Relaxed surfaces of Ba2AlNbO6 (P63/mmc)

Miller indices refer to the conventional cell with roughly a = 5.7 Å, c = 18.7 Å. A slab's termination, or an adsorbate's site, needn't be the most stable one. Unless it was free, the lattice is the bulk crystal's, which may come from another functional.

A (11-20) slab (16 Al, 32 Ba, 16 Nb and 96 O atoms), relaxed in r2SCAN with the first 64 atoms held:
160
Lattice="9.8685 0 0 0 18.6272 0 0 0 27.2109" pbc="T T F"
O 0 0 12.181
Ba 4.934 0 12.181
Nb 1.645 1.223 12.181
O 3.299 2.285 12.181
Ba 8.224 2.689 12.181
Al 4.934 3.431 12.181
Ba 1.645 4.657 12.181
O 6.391 4.657 12.181
Al 4.934 5.883 12.181
Ba 8.224 6.625 12.181
O 3.299 7.028 12.181
Nb 1.645 8.091 12.181
O 0 9.314 12.181
Ba 4.934 9.314 12.181
Nb 8.224 10.536 12.181
O 6.57 11.599 12.181
Ba 1.645 12.002 12.181
Al 4.934 12.744 12.181
O 3.477 13.97 12.181
Ba 8.224 13.97 12.181
Al 4.934 15.196 12.181
Ba 1.645 15.939 12.181
O 6.57 16.342 12.181
Nb 8.224 17.404 12.181
O 4.206 4.657 13.443
O 5.663 13.97 13.443
O 2.467 0 13.605
O 7.401 0 13.605
O 0.818 2.285 13.613
O 5.752 2.285 13.598
O 0.818 7.028 13.613
O 5.752 7.028 13.598
O 2.467 9.314 13.605
O 7.401 9.314 13.605
O 4.116 11.599 13.598
O 9.051 11.599 13.613
O 4.116 16.342 13.598
O 9.051 16.342 13.613
O 9.14 4.657 13.768
O 0.728 13.97 13.768
Ba 0 0 15.03
O 4.934 0 15.03
Nb 6.579 1.223 15.03
O 8.233 2.285 15.03
Ba 3.289 2.689 15.03
Al 0 3.431 15.03
O 1.457 4.657 15.03
Ba 6.579 4.657 15.03
Al 0 5.883 15.03
Ba 3.289 6.625 15.03
O 8.233 7.028 15.03
Nb 6.579 8.091 15.03
Ba 0 9.314 15.03
O 4.934 9.314 15.03
Nb 3.289 10.536 15.03
O 1.636 11.599 15.03
Ba 6.579 12.002 15.03
Al 0 12.744 15.03
Ba 3.289 13.97 15.03
O 8.412 13.97 15.03
Al 0 15.196 15.03
Ba 6.579 15.939 15.03
O 1.636 16.342 15.03
Nb 3.289 17.404 15.03
O 4.173 16.269 8.045
O 5.747 2.322 8.078
O 5.685 6.996 8.064
O 4.178 11.637 8.079
O 2.493 0.143 8.193
O 9.074 4.666 8.193
O 0.798 13.938 8.228
Ba 6.721 4.625 8.903
Ba 3.169 14.063 9.098
Nb 3.282 17.406 9.166
O 8.305 2.201 9.274
Ba 3.226 2.47 9.272
O 1.406 4.658 9.309
O 8.255 7.127 9.262
O 4.935 9.313 9.303
O 1.601 11.467 9.276
O 8.444 13.927 9.325
O 1.569 16.34 9.348
Nb 6.468 1.328 9.428
Ba 3.238 6.517 9.392
Nb 6.437 7.964 9.403
Ba 0 9.3 9.432
Nb 3.418 10.669 9.4
Ba 6.633 12.07 9.377
Ba 6.478 16.047 9.43
Ba 0.105 18.606 9.352
O 5.102 18.594 9.353
Al 9.715 3.469 9.452
Al 9.71 5.816 9.45
Al 0.152 12.783 9.454
Al 0.135 15.119 9.48
O 2.441 9.144 10.515
O 7.423 9.453 10.515
O 0.805 2.301 10.585
O 0.776 7.022 10.576
O 9.081 11.568 10.574
O 9.049 16.304 10.606
O 7.496 18.515 10.589
O 9.054 4.659 10.687
O 0.776 13.925 10.723
O 2.452 0.058 10.827
O 5.752 2.311 10.829
O 4.205 4.679 10.821
O 5.744 7.019 10.824
O 4.114 11.601 10.831
O 5.679 13.915 10.822
O 4.157 16.333 10.787
O 2.508 9.309 16.242
O 7.382 0.015 16.267
O 0.839 2.274 16.296
O 9.116 4.599 16.317
O 0.812 7.009 16.319
O 7.361 9.298 16.252
O 9.049 11.611 16.313
O 0.763 13.995 16.308
O 9.072 16.376 16.337
O 4.169 4.608 16.419
O 5.666 13.971 16.394
O 5.783 6.985 16.514
O 4.079 11.608 16.523
O 4.116 16.341 16.534
O 2.574 18.56 16.455
O 5.744 2.262 16.554
Al 4.763 3.469 17.733
Al 4.791 5.81 17.697
O 0.012 9.325 17.676
Al 5.059 12.787 17.688
Al 5.065 15.117 17.693
Nb 1.521 1.367 17.774
O 6.327 4.607 17.836
O 3.406 7.042 17.761
O 6.461 11.572 17.755
O 3.503 13.988 17.799
Ba 1.564 15.903 17.809
O 6.497 16.359 17.788
O 0.261 18.554 17.828
O 3.386 2.144 17.887
Ba 8.317 6.877 17.913
Ba 1.559 11.776 17.925
Ba 5.058 18.604 17.874
Ba 8.133 2.671 17.972
Nb 1.654 8.167 17.976
Ba 4.944 9.303 18.008
Nb 8.212 10.503 17.976
Nb 8.233 17.361 17.99
Ba 1.739 4.797 18.123
Ba 8.099 13.909 18.086
O 7.461 0.158 18.892
O 4.104 4.641 18.927
O 7.384 9.154 18.93
O 2.512 9.488 18.931
O 5.719 13.961 18.911
O 0.766 2.407 19.037
O 0.816 6.998 19.108
O 9.051 11.668 19.099
O 9.099 16.235 19.113

A (10-13) slab (12 Al, 24 Ba, 12 Nb and 72 O atoms), relaxed in r2SCAN with the first 45 atoms held:
120
Lattice="5.6976 0 0 2.8488 23.7927 0 0 0 27.3259" pbc="T T F"
Ba 5.698 1.094 11.7
Ba 5.698 22.322 11.763
O 2.849 1.415 11.944
Al 5.698 11.897 11.882
O 2.849 22.205 11.91
Ba 2.849 4.222 12.085
O 5.698 4.222 12.085
O 4.273 16.118 12.085
O 7.122 16.118 12.085
O 2.849 7.029 12.226
O 5.698 10.031 12.26
Al 2.849 20.339 12.288
Ba 2.849 9.914 12.407
Ba 5.698 7.35 12.47
O 2.849 18.425 12.856
Ba 5.698 18.734 13.114
O 4.281 12.285 13.235
O 7.114 12.285 13.235
Nb 2.849 16.564 13.489
O 4.11 20.846 13.621
O 7.285 20.846 13.621
Al 2.849 22.259 13.813
Nb 2.849 1.218 13.9
O 4.265 23.664 13.886
O 7.13 23.664 13.886
O 1.424 2.687 14.016
O 4.273 2.687 14.016
O 2.849 14.583 14.016
Ba 5.698 14.583 14.016
Nb 5.698 4.156 14.133
O 1.432 5.502 14.147
O 4.265 5.502 14.147
Al 2.849 6.908 14.219
O 1.587 8.321 14.412
O 4.11 8.321 14.412
Nb 2.849 12.603 14.543
O 4.281 16.881 14.798
O 7.114 16.881 14.798
Ba 5.698 10.432 14.919
O 2.849 10.742 15.177
Ba 2.849 19.252 15.626
Ba 5.698 21.816 15.563
Al 2.849 8.827 15.745
O 5.698 19.135 15.773
O 2.849 22.138 15.807
O 2.849 0.513 7.165
Ba 5.698 1.599 7.756
O 2.849 13.093 7.971
O 5.698 4.304 8.067
Ba 5.698 7.373 8.211
O 2.849 7.525 8.308
O 4.271 19.29 8.401
O 7.124 19.29 8.401
O 5.698 10.063 8.471
Al 2.849 14.665 8.545
Ba 5.698 12.676 8.584
Al 5.698 23.417 8.606
Ba 2.849 10.284 8.658
O 5.698 21.681 9.038
Ba 2.849 21.507 9.194
O 4.258 15.258 9.318
O 7.137 15.258 9.318
Nb 5.698 19.689 9.433
O 1.578 0.337 9.653
O 4.12 0.337 9.653
Nb 5.698 4.305 9.867
O 1.45 2.916 10.046
O 4.247 2.916 10.046
Ba 2.849 17.844 10.005
Al 2.849 1.707 10.08
O 1.376 5.795 10.119
O 4.322 5.795 10.119
Nb 2.849 7.178 10.16
O 5.698 17.57 10.218
Al 5.698 9.909 10.327
O 1.412 8.598 10.353
O 4.286 8.598 10.353
O 4.416 11.459 10.559
O 6.98 11.459 10.559
Nb 5.698 15.757 10.696
O 4.255 19.995 11.043
O 7.141 19.995 11.043
Ba 2.849 13.48 11.276
O 5.698 13.824 11.332
O 2.849 1.075 16.028
Ba 5.698 1.211 15.953
O 4.256 13.022 15.954
O 7.139 13.022 15.954
O 5.698 3.863 16.118
Ba 5.698 6.811 16.222
O 2.849 6.957 16.162
Al 5.698 17.234 16.163
Ba 2.849 4.244 16.319
O 5.698 15.459 16.639
Ba 2.849 15.542 16.936
O 1.504 9.185 17.166
O 4.194 9.185 17.166
Nb 5.698 13.721 17.472
Al 5.698 19.297 17.544
O 4.444 17.86 17.577
O 6.951 17.86 17.577
Nb 2.849 22.035 17.68
Nb 2.849 1.123 17.903
O 4.241 20.524 17.93
O 7.154 20.524 17.93
Al 5.698 4.008 17.967
Ba 2.849 11.857 17.953
O 4.249 23.296 17.996
O 7.146 23.296 17.996
O 1.433 2.291 18.104
O 4.265 2.291 18.104
O 1.33 5.096 18.209
O 4.367 5.096 18.209
Nb 5.698 9.662 18.185
O 5.698 11.529 18.203
O 4.263 13.94 18.559
O 7.132 13.94 18.559
Ba 2.849 6.838 18.889
Ba 2.849 18.629 19.204
O 5.698 8.753 19.717
